Relaxed surfaces of Zr5C4Tl6 (P-3m1)

Miller indices refer to the conventional cell with roughly a = 3.4 Å, c = 30.3 Å. A slab's termination, or an adsorbate's site, needn't be the most stable one. Unless it was free, the lattice is the bulk crystal's, which may come from another functional.

A (0001) slab (4 C, 6 Tl and 5 Zr atoms), relaxed in r2SCAN with the first 11 atoms held:
15
Lattice="3.3913 0 0 -1.6956 2.9369 0 0 0 41.7441" pbc="T T F"
Zr 1.696 0.979 12.672
C 0 0 13.783
Zr 0 1.958 15.282
C 1.696 0.979 16.542
Zr 0 0 17.903
C 0 1.958 19.265
Zr 1.696 0.979 20.525
C 0 0 22.024
Zr 0 1.958 23.134
Tl 1.696 0.979 25.649
Tl 0 1.958 28.307
Tl 1.696 0.979 7.425
Tl 0 1.958 10.148
Tl 1.696 0.979 31.48
Tl 0 1.958 34.488

A (0001) slab (4 C, 6 Tl and 5 Zr atoms), relaxed in r2SCAN:
15
Lattice="3.3913 0 0 -1.6956 2.9369 0 0 0 41.7517" pbc="T T F"
Tl 0 1.958 7.593
Tl 1.696 0.979 10.528
Tl 0 1.958 13.146
Zr 1.696 0.979 15.65
C 0 0 16.756
Zr 0 1.958 18.256
C 1.696 0.979 19.516
Zr 0 0 20.876
C 0 1.958 22.236
Zr 1.696 0.979 23.496
C 0 0 24.995
Zr 0 1.958 26.102
Tl 1.696 0.979 28.605
Tl 0 1.958 31.224
Tl 1.696 0.979 34.159
